Relaxed point defects in Mg5H22As4O26 (P-1)

Each is one defect in a periodic cell, named by the atoms that it adds and removes. Nearby atoms may have rearranged, and its site needn't be the most stable one. Unless it was free, the lattice is the bulk crystal's, which may come from another functional.

One interstitial As atom (As9H44Mg10O52, charge +3), relaxed in r2SCAN:
115
Lattice="-5.8344 7.7068 -0.0273 -1.6701 -1.3858 -10.2058 -7.4117 -7.6962 -0.0044" pbc="T T T"
H -10.143 -6.431 -10.079
H -9.196 1.206 -10.009
O -13.063 -0.571 -9.854
O -6.415 -0.633 -9.906
H -6.229 0.336 -9.815
H -12.946 0.397 -9.7
O -6.105 2.076 -9.722
O -9.931 -7.275 -9.61
O -9.09 0.337 -9.573
O -7.166 -5.543 -9.498
H -5.73 -1.116 -9.421
H -12.432 -1.073 -9.3
H -5.317 2.303 -9.17
H -6.864 2.22 -9.117
H -6.339 -5.291 -9.022
H -7.894 -5.339 -8.865
H -9.558 -7.021 -8.745
H -8.631 0.502 -8.72
H -10.712 -2.071 -8.543
H -4.12 -2.11 -8.409
O -8.578 -2.179 -8.272
O -7.767 5.582 -8.28
H -8.993 2.768 -8.214
H -7.801 3.776 -8.093
H -11.729 -3.16 -8.041
O -11.552 -2.177 -8.049
H -10.013 -4.741 -7.878
H -5.151 -3.231 -7.921
O -8.06 2.839 -7.897
O -11.713 -4.756 -7.832
O -5.066 -4.826 -7.845
H -8.808 -3.729 -7.843
O -4.874 -2.267 -7.799
O -9.053 -4.679 -7.628
H -6.238 0.474 -7.42
H -12.853 0.473 -7.295
O -7.731 0.232 -7.248
O -5.233 0.502 -7.19
O -8.659 -7.311 -7.137
O -11.858 0.411 -7.144
As -1.542 -1.244 -6.883
As -8.289 -1.344 -6.847
As -11.329 1.965 -6.529
As -4.731 2.048 -6.487
Mg -11.617 -1.481 -6.135
Mg -5.27 -1.155 -6.1
O -7.021 -2.057 -5.953
O -6.201 5.69 -5.987
As -3.393 -3.299 -5.92
O -3.036 -1.453 -5.86
O -9.666 -1.15 -5.89
Mg -7.913 1.686 -5.941
Mg -8.822 -5.649 -5.801
O -6.123 2.607 -5.68
O -6.795 -5.119 -5.629
O -9.942 1.75 -5.56
O -3.434 1.649 -5.485
O -11.529 -3.066 -4.804
O -4.735 -3.015 -4.659
O -8.909 -4.029 -4.531
O -11.855 -0.217 -4.459
Mg -6.061 4.254 -4.453
Mg -6.995 -3.43 -4.422
O -5.243 -0.177 -4.383
O -8.211 4.002 -4.424
O -8.738 -7.132 -4.312
O -7.903 0.563 -4.293
Mg -9.863 0.072 -4.193
Mg -3.317 0.232 -3.97
As -10.228 -3.324 -3.76
As -13.235 -0.048 -3.524
As -6.647 -0.165 -3.407
As -3.598 -3.057 -3.242
O -9.648 -1.767 -3.184
O -7.067 -1.796 -3.101
O -6.283 5.967 -3.132
H -8.637 -1.828 -3.038
O -3.073 -1.539 -2.854
H -7.247 6.015 -2.868
O -6.714 -4.43 -2.59
O -5.959 3.276 -2.612
H -6.948 -5.383 -2.411
O -10.747 -4.108 -2.371
H -6.165 2.311 -2.432
H -4.998 3.388 -2.356
O -10.058 0.86 -2.31
H -5.828 -4.318 -2.185
H -9.831 1.807 -2.191
O -4.041 -4.125 -2.081
O -3.384 1.024 -2.138
H -3.259 2.02 -2.144
O -7.121 -7.001 -2.029
O -6.373 0.698 -1.996
H -10.922 0.74 -1.863
H -4.192 0.848 -1.612
H -6.269 -2.032 -1.526
H -5.275 5.696 -1.529
H -7.971 -3.728 -1.346
H -7.019 3.964 -1.254
H -9.523 -3.717 -1.195
H -9.137 -0.306 -1.005
H -2.471 -0.235 -0.936
H -8.546 3.955 -0.903
O -8.684 -3.535 -0.701
O -5.811 -1.827 -0.681
O -7.668 4.225 -0.56
O -4.989 5.939 -0.633
H -8.663 -1.758 -0.546
H -1.981 -1.677 -0.457
O -8.528 -0.788 -0.417
O -1.911 -0.709 -0.29
H -5.688 -2.677 -0.196
H -4.682 5.102 -0.219
Mg -7.405 -7.661 -0.026
Mg -6.637 -0.054 -0.043

One interstitial As atom (As9H44Mg10O52, charge +2, atomic moments summing to 0.6 μB), relaxed in r2SCAN:
115
Lattice="-5.8344 7.7068 -0.0273 -1.6701 -1.3858 -10.2058 -7.4117 -7.6962 -0.0044" pbc="T T T"
H -10.152 -6.444 -10.075
H -9.21 1.18 -10.037
O -6.397 -0.698 -9.933
O -13.024 -0.525 -9.894
H -6.225 0.27 -9.787
H -12.951 0.446 -9.722
O -6.033 1.991 -9.741
O -9.926 -7.287 -9.617
O -9.117 0.323 -9.569
O -7.213 -5.517 -9.493
H -5.891 -1.195 -9.259
H -12.428 -1.007 -9.291
H -6.832 2.166 -9.193
H -5.278 2.222 -9.146
H -6.375 -5.262 -9.032
H -7.926 -5.319 -8.841
H -9.565 -7.037 -8.744
H -8.636 0.5 -8.731
H -10.79 -2.118 -8.607
H -4.215 -2.047 -8.57
H -9.002 2.744 -8.411
O -8.531 -2.195 -8.273
O -7.656 5.622 -8.317
H -7.798 3.723 -8.227
O -8.063 2.778 -8.113
H -11.757 -3.202 -8.006
H -5.181 -3.158 -7.996
O -11.575 -2.221 -8.031
O -4.969 -2.18 -7.954
O -5.102 -4.808 -7.908
H -10.031 -4.74 -7.823
H -8.821 -3.713 -7.818
O -4.292 2.86 -7.802
O -9.068 -4.659 -7.583
O -7.695 0.214 -7.283
H -6.2 0.381 -7.327
H -12.863 0.504 -7.275
O -8.659 -7.278 -7.13
O -11.864 0.441 -7.145
O -5.198 0.414 -7.077
As -1.522 -1.223 -6.887
As -8.255 -1.353 -6.846
As -11.323 2.016 -6.561
As -4.726 1.991 -6.441
Mg -11.608 -1.457 -6.138
As -9.011 4.343 -6.06
Mg -5.164 -1.32 -5.986
Mg -7.91 1.684 -6
O -6.171 5.752 -5.965
O -7.007 -2.053 -5.93
O -3.009 -1.458 -5.907
O -9.65 -1.145 -5.912
Mg -8.807 -5.635 -5.762
O -6.134 2.604 -5.702
O -6.777 -5.098 -5.62
O -9.926 1.741 -5.627
O -3.429 1.666 -5.412
O -11.535 -3.065 -4.816
O -8.892 -3.998 -4.5
O -11.851 -0.206 -4.453
Mg -6.102 4.27 -4.471
Mg -6.948 -3.41 -4.355
O -4.959 -2.886 -4.387
O -8.287 4.023 -4.379
O -8.732 -7.11 -4.277
O -5.253 -0.142 -4.33
O -7.911 0.592 -4.338
Mg -9.867 0.114 -4.223
Mg -3.325 0.246 -3.88
As -10.233 -3.291 -3.764
As -13.231 -0.062 -3.513
As -6.684 -0.128 -3.406
As -3.711 -3.011 -3.241
O -9.689 -1.724 -3.195
H -8.654 -1.759 -3.057
O -7.187 -1.733 -3.068
O -6.307 5.967 -3.128
H -7.309 6.013 -2.92
O -3.033 -1.529 -2.843
O -5.933 3.261 -2.655
O -6.712 -4.422 -2.504
O -10.746 -4.076 -2.371
O -10.038 0.937 -2.353
H -6.164 2.305 -2.448
H -4.969 3.368 -2.406
H -6.935 -5.38 -2.345
H -9.82 1.891 -2.224
H -5.8 -4.313 -2.142
O -3.332 1.06 -2.067
H -3.233 2.054 -2.085
O -7.094 -7.021 -2.016
O -4.022 -4.078 -2.007
O -6.469 0.735 -1.983
H -10.898 0.803 -1.903
H -6.353 -2.028 -1.55
H -5.274 5.668 -1.527
H -4.017 0.846 -1.395
H -7.975 -3.721 -1.32
H -6.988 3.927 -1.308
H -9.534 -3.701 -1.203
H -9.164 -0.299 -0.972
H -8.527 3.941 -1.006
H -2.417 -0.372 -0.92
O -8.703 -3.52 -0.692
O -5.881 -1.827 -0.711
O -7.645 4.157 -0.611
O -4.937 5.912 -0.649
H -8.693 -1.756 -0.529
H -1.878 -1.784 -0.438
O -8.587 -0.787 -0.357
O -1.833 -0.809 -0.275
H -4.605 5.078 -0.254
H -5.737 -2.674 -0.227
Mg -6.663 -0.051 -0.051
Mg -13.196 0.037 -0.057

O in place of one Mg atom (As8H44Mg9O53, charge -2), loosely relaxed in r2SCAN:
114
Lattice="-5.8344 7.7068 -0.0273 -1.6701 -1.3858 -10.2058 -7.4117 -7.6962 -0.0044" pbc="T T T"
H -9.162 1.393 -10.105
H -10.147 -6.385 -10.006
O -6.422 -0.69 -9.764
O -13.056 -0.582 -9.81
H -12.924 0.382 -9.657
O -9.016 0.516 -9.68
O -9.913 -7.247 -9.587
H -6.288 0.267 -9.603
O -6.347 2.181 -9.5
O -7.05 -5.491 -9.38
H -12.41 -1.079 -9.272
H -5.804 -1.204 -9.202
H -5.51 2.4 -9.013
H -6.204 -5.272 -8.907
H -8.697 0.682 -8.763
H -7.058 2.377 -8.848
H -9.472 -7.045 -8.73
H -7.771 -5.294 -8.741
H -3.9 -2.151 -8.355
H -10.566 -2.128 -8.282
O -8.777 -1.956 -8.303
O -7.847 5.689 -8.299
H -11.663 -3.249 -7.987
H -4.978 -3.248 -7.982
O -11.496 -2.268 -7.971
O -4.826 -2.264 -8.043
H -10.036 -4.728 -7.913
O -10.758 2.774 -7.894
O -4.309 2.81 -7.867
H -8.878 -3.656 -7.815
H -9.177 2.973 -7.829
H -8.008 4.059 -7.791
O -9.081 -4.616 -7.666
O -8.205 3.106 -7.597
H -12.794 0.424 -7.299
O -8.579 -7.284 -7.192
O -11.792 0.345 -7.181
O -7.897 0.477 -7.208
H -6.41 0.475 -7.216
O -5.366 0.42 -7.122
As -8.33 -1.167 -6.858
As -1.678 -1.177 -6.829
As -11.299 1.939 -6.518
As -4.745 1.942 -6.491
O -7.017 -1.895 -6.163
Mg -11.685 -1.478 -6.081
Mg -5.12 -1.445 -6.142
O -6.275 5.716 -6.021
O -6.859 -5.19 -5.851
O -9.711 -1.148 -5.879
O -3.096 -1.091 -5.927
Mg -8.763 -5.652 -5.785
Mg -8.024 2.024 -5.76
O -6.056 2.598 -5.666
O -10.009 1.647 -5.467
O -3.421 1.631 -5.514
O -4.528 -3.185 -5.327
O -11.579 -3.06 -4.768
O -8.977 -4.091 -4.624
O -5.271 -0.339 -4.393
O -11.891 -0.242 -4.44
O -8.067 3.598 -4.442
Mg -6.145 4.284 -4.442
O -8.731 -7.151 -4.269
O -7.903 0.579 -4.273
Mg -9.876 0.007 -4.194
Mg -3.291 0.016 -4.217
O -5.338 -3.489 -4.038
As -10.198 -3.357 -3.806
As -3.627 -3.508 -3.65
As -13.282 -0.191 -3.484
As -6.656 -0.197 -3.423
O -3.124 -1.87 -3.181
O -9.617 -1.828 -3.209
H -2.106 -1.894 -3.064
H -8.47 -1.836 -3.076
O -6.37 5.904 -3.118
O -7.227 -1.693 -2.89
O -5.832 3.283 -2.606
O -10.679 -4.2 -2.402
O -3.478 0.873 -2.351
H -3.281 1.86 -2.355
H -6.06 2.327 -2.438
H -4.847 3.376 -2.409
O -10.103 0.855 -2.338
H -9.863 1.839 -2.265
O -9.597 3.375 -2.187
O -7.072 -7.113 -2.008
H -6.844 -5.405 -2.011
O -6.22 0.703 -2.035
H -11.028 0.759 -2.02
H -4.414 0.785 -2.042
O -6.657 -4.469 -1.786
H -5.693 -4.343 -1.848
H -6.364 -2.02 -1.46
H -5.43 5.703 -1.528
H -6.942 4.062 -1.367
H -9.528 -3.671 -1.2
H -8.487 3.936 -1.236
H -7.954 -3.688 -1.125
H -9.171 -0.151 -1.135
H -2.529 -0.214 -1.084
O -7.671 4.269 -0.739
O -8.768 -3.444 -0.606
O -5.935 -1.807 -0.593
H -1.988 -1.663 -0.647
H -8.717 -1.585 -0.618
O -5.069 5.903 -0.638
O -1.903 -0.69 -0.504
O -8.594 -0.616 -0.492
H -4.899 5.042 -0.186
H -5.723 -2.648 -0.129
Mg -6.671 0.043 -0.052
Mg -7.43 -7.667 -0.034

O in place of one H atom (As8H43Mg10O53, charge +1), relaxed in r2SCAN:
114
Lattice="-5.8344 7.7068 -0.0273 -1.6701 -1.3858 -10.2058 -7.4117 -7.6962 -0.0044" pbc="T T T"
H -9.96 -6.39 -10.155
Mg -8.321 -1.354 -10.218
O -12.906 -0.79 -10.033
H -9.317 1.312 -10.032
H -12.751 0.17 -9.928
O -6.949 -5.55 -9.787
O -6.451 -0.599 -9.782
O -9.755 -7.235 -9.668
H -6.326 0.366 -9.627
O -9.129 0.455 -9.585
O -6.317 2.16 -9.475
H -12.34 -1.257 -9.386
H -7.731 -5.509 -9.207
H -6.204 -5.357 -9.169
H -5.897 -1.095 -9.152
H -5.488 2.393 -8.984
H -7.044 2.342 -8.842
H -9.842 -7.017 -8.733
H -8.713 0.657 -8.719
H -4.191 -2.136 -8.613
O -7.678 5.679 -8.278
H -10.522 -2.135 -8.244
O -8.661 -2.024 -8.224
H -11.635 -3.222 -7.953
H -5.142 -3.226 -7.982
O -4.929 -2.255 -7.98
O -11.449 -2.244 -7.917
H -9.248 2.964 -7.891
H -8.048 3.992 -7.868
O -5.145 -4.894 -7.827
H -9.97 -4.729 -7.785
H -8.746 -3.741 -7.754
O -4.241 2.811 -7.834
O -7.292 -7.21 -7.734
O -8.294 3.063 -7.641
O -9.012 -4.669 -7.527
H -6.297 0.444 -7.196
O -7.801 0.408 -7.143
O -5.262 0.406 -7.095
O -11.947 0.375 -6.957
O -8.499 -7.313 -6.93
As -8.294 -1.2 -6.792
As -1.621 -1.378 -6.736
As -4.7 1.952 -6.462
As -11.359 2.056 -6.415
Mg -5.053 -1.441 -6.081
O -7.021 -1.975 -5.98
Mg -11.631 -1.55 -5.992
O -3.031 -1.123 -5.879
O -6.186 5.632 -5.933
O -9.684 -1.134 -5.823
Mg -7.989 2.023 -5.786
O -6.029 2.598 -5.659
Mg -8.806 -5.564 -5.628
O -6.852 -5.056 -5.572
O -10.022 1.698 -5.477
O -3.37 1.663 -5.467
O -4.895 -3.066 -4.798
O -11.525 -3.105 -4.679
O -8.083 3.733 -4.603
O -8.872 -3.947 -4.439
Mg -6.916 -3.338 -4.393
O -11.858 -0.252 -4.389
O -5.228 -0.223 -4.403
Mg -6.114 4.23 -4.366
O -7.897 0.614 -4.272
O -8.697 -7.108 -4.23
Mg -9.869 0.074 -4.163
Mg -3.257 0.085 -4.123
As -3.58 -3.326 -3.77
As -10.215 -3.319 -3.643
As -13.256 -0.169 -3.439
As -6.623 -0.14 -3.444
O -3.024 -1.772 -3.168
O -9.66 -1.751 -3.077
O -7.118 -1.742 -3.079
O -6.347 5.921 -3.084
H -8.626 -1.784 -2.992
H -1.988 -1.813 -3.038
O -6.643 -4.415 -2.586
O -5.899 3.252 -2.535
H -6.867 -5.372 -2.433
H -6.115 2.287 -2.366
O -9.849 3.525 -2.421
H -5.684 -4.319 -2.336
O -10.656 -4.186 -2.274
O -10.014 0.914 -2.329
H -9.848 1.899 -2.325
H -4.945 3.358 -2.271
O -3.44 0.863 -2.233
H -3.259 1.842 -2.196
O -7.096 -7.029 -1.989
O -6.282 0.689 -2.008
H -4.35 0.745 -1.877
H -10.879 0.771 -1.893
H -6.232 -1.943 -1.529
H -5.508 5.63 -1.531
H -7.828 -3.72 -1.398
H -7.126 4.002 -1.315
H -9.383 -3.774 -1.189
H -8.68 3.99 -1.23
H -9.117 -0.249 -1.052
H -2.519 -0.206 -0.907
O -8.532 -3.554 -0.728
O -5.828 -1.744 -0.657
O -7.868 4.216 -0.707
H -8.611 -1.691 -0.594
O -5.141 5.836 -0.645
H -2.018 -1.672 -0.524
O -8.511 -0.725 -0.453
H -5.558 -2.606 -0.266
O -1.922 -0.71 -0.314
H -4.905 4.991 -0.198
Mg -13.201 -0.004 -0.081

O in place of one H atom (As8H43Mg10O53, charge -1), loosely relaxed in r2SCAN:
114
Lattice="-5.8344 7.7068 -0.0273 -1.6701 -1.3858 -10.2058 -7.4117 -7.6962 -0.0044" pbc="T T T"
H -7.12 -3.93 -10.198
H -10.115 -6.52 -10.075
H -5.124 -4.958 -9.977
H -9.316 1.4 -10.029
O -13.035 -0.812 -9.799
O -6.365 -0.661 -9.773
O -7.56 -5.911 -9.739
H -12.963 0.172 -9.686
O -8.917 0.557 -9.68
O -9.944 -7.384 -9.627
H -6.204 0.299 -9.635
O -6.585 -4.847 -9.489
O -6.189 2.124 -9.523
H -12.392 -1.262 -9.217
H -5.769 -1.179 -9.194
H -8.192 -5.679 -9.023
H -5.368 2.38 -9.035
H -6.914 2.33 -8.885
H -8.579 0.737 -8.781
H -9.57 -7.172 -8.746
H -10.456 -2.109 -8.264
H -3.905 -2.092 -8.326
O -8.662 -1.969 -8.263
O -7.826 5.655 -8.25
O -11.389 -2.221 -7.951
O -4.82 -2.202 -7.985
H -9.975 -4.691 -7.863
H -8.695 -3.751 -7.893
H -11.57 -3.203 -7.939
H -4.951 -3.202 -7.934
O -11.629 -4.832 -7.828
H -9.016 2.979 -7.781
H -7.82 4.001 -7.789
O -9.001 -4.66 -7.657
O -10.536 2.98 -7.677
O -8.013 3.039 -7.637
H -12.759 0.545 -7.323
O -8.558 -7.294 -7.18
O -11.761 0.497 -7.163
H -6.249 0.467 -7.208
O -7.749 0.428 -7.142
O -5.213 0.434 -7.107
As -8.259 -1.179 -6.825
As -1.616 -1.199 -6.808
As -11.206 2.041 -6.485
As -4.653 1.975 -6.463
Mg -11.617 -1.403 -6.091
Mg -4.999 -1.432 -6.097
O -6.975 -1.965 -6.041
O -6.166 5.739 -6.033
Mg -8.715 -5.676 -5.824
O -9.634 -1.126 -5.84
O -3.007 -1.143 -5.841
Mg -7.937 2.025 -5.774
O -6.764 -5.066 -5.723
O -5.974 2.6 -5.641
O -3.32 1.689 -5.476
O -9.955 1.685 -5.406
O -11.478 -3.043 -4.8
O -4.872 -3.05 -4.814
O -8.041 3.761 -4.654
O -8.827 -3.96 -4.642
Mg -6.876 -3.384 -4.506
Mg -6.08 4.312 -4.48
O -11.828 -0.218 -4.426
O -5.193 -0.222 -4.433
O -8.644 -7.077 -4.263
O -7.86 0.615 -4.252
Mg -9.835 0.073 -4.169
Mg -3.205 0.071 -4.18
As -10.146 -3.329 -3.807
As -3.549 -3.343 -3.812
As -13.223 -0.169 -3.471
As -6.577 -0.161 -3.458
O -9.59 -1.789 -3.162
O -7.083 -1.769 -3.155
O -6.325 5.926 -3.155
H -8.544 -1.812 -3.078
O -3.014 -1.802 -3.149
H -1.981 -1.83 -3.038
O -6.659 -4.425 -2.677
O -5.81 3.283 -2.707
H -6.9 -5.36 -2.463
H -6.094 2.367 -2.469
O -9.822 3.454 -2.504
H -5.712 -4.328 -2.4
O -10.553 -4.221 -2.443
H -4.865 3.352 -2.429
O -10.095 0.889 -2.309
O -3.431 0.867 -2.311
H -3.229 1.844 -2.313
H -9.907 1.874 -2.349
O -7.045 -7.075 -1.992
O -6.212 0.686 -2.042
H -11.02 0.785 -1.985
H -4.359 0.775 -1.989
H -6.205 -2.023 -1.458
H -5.59 5.532 -1.527
H -9.389 -3.775 -1.256
H -7.832 -3.644 -1.151
H -8.721 3.963 -1.213
H -9.179 -0.09 -1.079
H -2.555 -0.311 -0.976
O -5.148 5.761 -0.683
O -8.653 -3.558 -0.628
O -5.973 -1.731 -0.565
H -8.675 -1.529 -0.615
H -2.169 -1.776 -0.452
O -1.897 -0.823 -0.472
O -8.542 -0.568 -0.507
O -8.4 4.203 -0.313
H -4.883 4.919 -0.243
Mg -6.609 0.07 -0.06
Mg -5.841 7.595 -0.055

O in place of one As atom (As7H44Mg10O53, charge +1), relaxed in r2SCAN:
114
Lattice="-5.8344 7.7068 -0.0273 -1.6701 -1.3858 -10.2058 -7.4117 -7.6962 -0.0044" pbc="T T T"
H -10.049 -6.419 -10.067
H -9.25 1.304 -10.087
O -6.425 -0.609 -9.808
O -13.049 -0.719 -9.747
H -6.295 0.358 -9.677
O -9.841 -7.274 -9.627
H -12.904 0.242 -9.621
O -9.087 0.456 -9.611
O -6.275 2.167 -9.512
O -7.077 -5.578 -9.448
H -5.762 -1.085 -9.275
H -12.399 -1.218 -9.212
H -5.437 2.383 -9.028
H -6.292 -5.558 -8.871
H -6.991 2.364 -8.872
H -7.818 -5.375 -8.831
H -9.493 -7.076 -8.731
H -8.702 0.668 -8.735
H -10.53 -2.155 -8.335
H -3.902 -2.163 -8.25
O -8.637 -2.01 -8.233
O -7.942 5.655 -8.23
H -11.604 -3.279 -7.99
H -5.156 -3.109 -7.962
O -11.439 -2.292 -7.983
O -11.607 -4.895 -7.867
H -9.925 -4.749 -7.864
O -4.847 -2.191 -7.942
H -8.765 -3.675 -7.779
H -9.174 2.93 -7.84
H -8.061 4.058 -7.81
O -8.965 -4.637 -7.614
O -8.238 3.086 -7.619
O -5.19 -4.937 -7.332
O -11.842 0.283 -7.214
H -12.829 0.457 -7.223
H -6.267 0.468 -7.222
O -8.657 -7.301 -7.147
O -7.808 0.443 -7.143
O -5.248 0.421 -7.096
As -8.293 -1.169 -6.806
As -1.699 -1.211 -6.778
As -4.678 1.972 -6.482
O -11.306 2.067 -6.251
Mg -11.674 -1.457 -6.132
O -7.023 -1.956 -5.987
Mg -5.055 -1.406 -6.041
O -6.249 5.712 -6.022
Mg -8.812 -5.735 -5.816
O -3.078 -1.157 -5.793
O -9.687 -1.085 -5.848
Mg -7.932 2.043 -5.813
O -6.019 2.632 -5.711
O -6.621 -5.239 -5.538
O -3.385 1.696 -5.441
O -10.217 1.859 -5.413
O -11.487 -3.09 -4.841
O -4.922 -3.035 -4.746
O -8.792 -4.01 -4.648
O -8.111 3.703 -4.603
O -11.879 -0.232 -4.471
Mg -6.117 4.306 -4.492
Mg -6.898 -3.29 -4.387
O -5.283 -0.178 -4.396
O -7.974 0.642 -4.274
O -8.696 -7.083 -4.249
Mg -9.916 -0.013 -4.136
Mg -3.272 0.071 -4.146
As -10.162 -3.397 -3.845
As -3.59 -3.339 -3.752
As -13.257 -0.161 -3.478
As -6.679 -0.104 -3.44
O -9.651 -1.846 -3.186
O -3.023 -1.799 -3.128
O -7.141 -1.719 -3.081
O -6.322 5.925 -3.136
H -8.622 -1.84 -3.035
H -1.989 -1.825 -3.038
O -6.668 -4.407 -2.608
O -5.861 3.286 -2.649
H -6.9 -5.361 -2.453
O -10.594 -4.276 -2.483
H -6.1 2.338 -2.453
H -5.7 -4.333 -2.372
H -4.895 3.362 -2.427
O -9.869 3.484 -2.421
O -10.114 0.847 -2.303
O -3.449 0.846 -2.268
H -9.907 1.822 -2.3
H -3.249 1.827 -2.296
O -7.039 -7.05 -2.018
O -6.333 0.719 -2.009
H -11.041 0.759 -1.973
H -4.347 0.757 -1.884
H -6.219 -2.01 -1.486
H -5.461 5.664 -1.536
H -7.876 -3.717 -1.359
H -7.09 3.991 -1.379
H -9.426 -3.768 -1.258
H -8.647 3.925 -1.262
H -2.516 -0.209 -1.053
H -9.162 -0.23 -1.015
O -7.829 4.167 -0.756
O -8.616 -3.528 -0.742
O -5.84 -1.791 -0.61
H -8.65 -1.685 -0.603
H -2.036 -1.674 -0.635
O -5.099 5.874 -0.649
O -8.517 -0.72 -0.469
O -1.907 -0.714 -0.476
H -5.615 -2.633 -0.158
H -4.869 5.025 -0.207
Mg -6.645 0.032 -0.021
Mg -0.021 -0.018 -0.007

O in place of one As atom (As7H44Mg10O53, charge -1), loosely relaxed in r2SCAN:
114
Lattice="-5.8344 7.7068 -0.0273 -1.6701 -1.3858 -10.2058 -7.4117 -7.6962 -0.0044" pbc="T T T"
Mg -8.275 -1.352 -10.194
H -9.235 1.336 -10.155
H -10.06 -6.451 -10.123
O -9.914 -7.307 -9.66
O -13.088 -0.776 -9.75
O -6.393 -0.624 -9.729
O -9.008 0.507 -9.664
H -12.952 0.178 -9.585
H -6.276 0.339 -9.579
O -7.158 -5.58 -9.433
O -6.313 2.189 -9.416
H -12.463 -1.263 -9.171
H -5.758 -1.112 -9.17
H -6.341 -5.563 -8.898
H -5.475 2.412 -8.933
H -9.575 -7.106 -8.756
H -7.869 -5.365 -8.783
H -8.691 0.751 -8.771
H -7.034 2.371 -8.776
H -10.521 -2.156 -8.298
O -7.947 5.638 -8.256
H -3.944 -2.201 -8.237
O -8.658 -1.938 -8.195
H -9.983 -4.733 -7.858
H -11.574 -3.289 -7.915
H -5.183 -3.151 -7.876
O -11.427 -2.305 -7.946
O -4.885 -2.22 -7.929
O -4.188 2.763 -7.842
H -8.154 4.046 -7.767
H -8.811 -3.658 -7.74
H -9.283 2.926 -7.656
O -9.018 -4.619 -7.617
O -5.232 -4.867 -7.457
O -8.321 3.085 -7.547
O -11.916 0.298 -7.394
H -12.888 0.451 -7.422
O -8.766 -7.273 -7.209
H -6.282 0.481 -7.167
O -5.252 0.4 -7.067
O -7.782 0.518 -7.121
As -1.707 -1.2 -6.817
As -8.309 -1.076 -6.776
O -5.678 -5.575 -6.425
As -4.651 1.935 -6.445
Mg -11.667 -1.279 -6.151
O -6.218 5.795 -6.06
O -7.057 -1.883 -5.96
Mg -5.054 -1.448 -6.011
O -6.813 -5.031 -5.912
Mg -8.811 -5.761 -5.799
O -3.085 -1.186 -5.849
O -9.699 -0.906 -5.838
Mg -7.925 2.091 -5.675
O -5.973 2.642 -5.696
O -3.364 1.654 -5.406
O -11.463 -3.005 -4.882
O -4.987 -3.085 -4.828
O -9.793 2.249 -4.802
O -8.818 -3.976 -4.665
O -7.925 3.814 -4.591
O -11.841 -0.098 -4.453
Mg -6.06 4.383 -4.499
Mg -6.907 -3.331 -4.448
O -5.215 -0.215 -4.387
O -8.685 -7.143 -4.25
O -7.845 0.6 -4.197
Mg -3.217 -0.145 -4.105
Mg -9.891 0.308 -4.145
As -9.524 3.895 -4.002
As -10.159 -3.313 -3.868
As -13.213 -0.172 -3.466
As -6.582 -0.189 -3.4
O -3.216 -2.028 -3.225
O -9.63 -1.769 -3.218
H -8.615 -1.798 -3.064
O -6.184 5.908 -3.119
H -2.268 -2.119 -3.01
O -7.076 -1.789 -3.041
O -6.662 -4.473 -2.672
O -5.802 3.266 -2.655
H -6.894 -5.422 -2.472
O -10.585 -4.224 -2.516
H -6.027 2.319 -2.476
H -5.689 -4.39 -2.423
H -3.219 1.784 -2.357
O -9.893 3.368 -2.401
H -4.833 3.354 -2.443
O -3.429 0.814 -2.289
O -10.059 0.832 -2.16
H -9.933 1.851 -2.2
O -7.083 -7.049 -1.985
O -6.19 0.632 -1.967
H -4.363 0.748 -1.973
H -10.97 0.691 -1.821
H -5.445 5.658 -1.561
H -7.12 3.981 -1.493
H -7.841 -3.74 -1.431
H -6.15 -2.027 -1.434
H -8.69 3.91 -1.407
H -9.392 -3.771 -1.327
H -2.544 -0.268 -1.073
H -9.105 -0.173 -1.036
O -7.867 4.136 -0.875
O -8.577 -3.551 -0.807
H -2.059 -1.739 -0.688
H -8.601 -1.643 -0.646
O -5.122 5.843 -0.646
O -5.854 -1.821 -0.523
O -1.944 -0.781 -0.493
O -8.483 -0.686 -0.471
H -4.926 4.994 -0.191
H -5.646 -2.675 -0.079
Mg -0.065 -0.055 -0.025
